Relaxed crystal structures

WRe3C2 (P3m1), relaxed in r2SCAN:
{"group": "P3m1", "cell": {"a": 2.854, "c": 9.988}, "sites": [["W", "1a", 0, 0, 0], ["C", "1b", "1/3", "2/3", 0.1428], ["Re", "1a", 0, 0, 0.2819], ["Re", "1b", "1/3", "2/3", 0.4938], ["C", "1a", 0, 0, 0.638], ["Re", "1b", "1/3", "2/3", 0.7734]]}

TaRe3C2 (P-6m2), relaxed in r2SCAN:
{"group": "P-6m2", "cell": {"a": 2.874, "c": 10.086}, "sites": [["Ta", "1a", 0, 0, 0], ["C", "2h", "1/3", "2/3", 0.1538], ["Re", "2g", 0, 0, 0.2842], ["Re", "1d", "1/3", "2/3", 0.5]]}

Ta3BC2 (Cmcm), relaxed in r2SCAN:
{"group": "Cmcm", "cell": {"a": 3.183, "b": 26.935, "c": 3.141}, "sites": [["Ta", "4c", 0, 0.0482, 0.25], ["Ta", "4c", 0, 0.3734, 0.25], ["Ta", "4c", 0, 0.207, 0.25], ["B", "4c", 0, 0.4819, 0.25], ["C", "4c", 0, 0.1276, 0.25], ["C", "4c", 0, 0.2916, 0.25]]}

WRe3C2 (P63/mmc), relaxed in PBEsol:
{"group": "P6_3/mmc", "cell": {"a": 2.843, "c": 19.863}, "sites": [["Re", "2a", 0, 0, 0], ["Re", "4f", "1/3", "2/3", 0.109], ["C", "4e", 0, 0, 0.1773], ["W", "2c", "1/3", "2/3", 0.25]]}

CuZn3C2 (P3m1), relaxed in r2SCAN:
{"group": "P3m1", "cell": {"a": 2.503, "c": 14.46}, "sites": [["C", "1a", 0, 0, 0], ["C", "1b", "1/3", "2/3", 0], ["Zn", "1a", 0, 0, 0.263], ["Cu", "1b", "1/3", "2/3", 0.4185], ["Zn", "1a", 0, 0, 0.571], ["Zn", "1b", "1/3", "2/3", 0.7451]]}

SnC2Sb3 (P3m1), relaxed in PBEsol:
{"group": "P3m1", "cell": {"a": 4.242, "c": 27.704}, "sites": [["C", "6e", 0.3333, 0, 0], ["Sb", "1a", 0, 0, 0.135], ["Sb", "1b", "1/3", "2/3", 0.1922], ["Sb", "1c", "2/3", "1/3", 0.2717], ["Sn", "1a", 0, 0, 0.3287], ["Sb", "1b", "1/3", "2/3", 0.4026], ["Sn", "1c", "2/3", "1/3", 0.4614], ["Sb", "1a", 0, 0, 0.5361], ["Sn", "1b", "1/3", "2/3", 0.5931], ["Sb", "1c", "2/3", "1/3", 0.6708], ["Sb", "1a", 0, 0, 0.7283], ["Sb", "1b", "1/3", "2/3", 0.8095], ["Sb", "1c", "2/3", "1/3", 0.866]]}

HgIn3C2 (Pmma), relaxed in r2SCAN:
{"group": "Pmma", "cell": {"a": 4.877, "b": 4.257, "c": 25.134}, "sites": [["C", "4k", 0.25, 0.1665, 0], ["C", "4g", 0, 0.3335, 0], ["Hg", "2e", 0.25, 0, 0.1452], ["Hg", "2f", 0.25, 0.5, 0.8593], ["In", "2e", 0.25, 0, 0.7485], ["In", "2f", 0.25, 0.5, 0.2512], ["In", "2e", 0.25, 0, 0.3511], ["In", "2f", 0.25, 0.5, 0.6486], ["In", "2e", 0.25, 0, 0.55], ["In", "2f", 0.25, 0.5, 0.4492]]}

Ta3ReC2 (P4mm), relaxed in r2SCAN:
{"group": "P4mm", "cell": {"a": 3.184, "c": 7.726}, "sites": [["Re", "1a", 0, 0, 0], ["Ta", "1b", 0.5, 0.5, 0.2597], ["C", "1a", 0, 0, 0.2681], ["Ta", "1a", 0, 0, 0.5436], ["C", "1b", 0.5, 0.5, 0.5389], ["Ta", "1b", 0.5, 0.5, 0.8203]]}
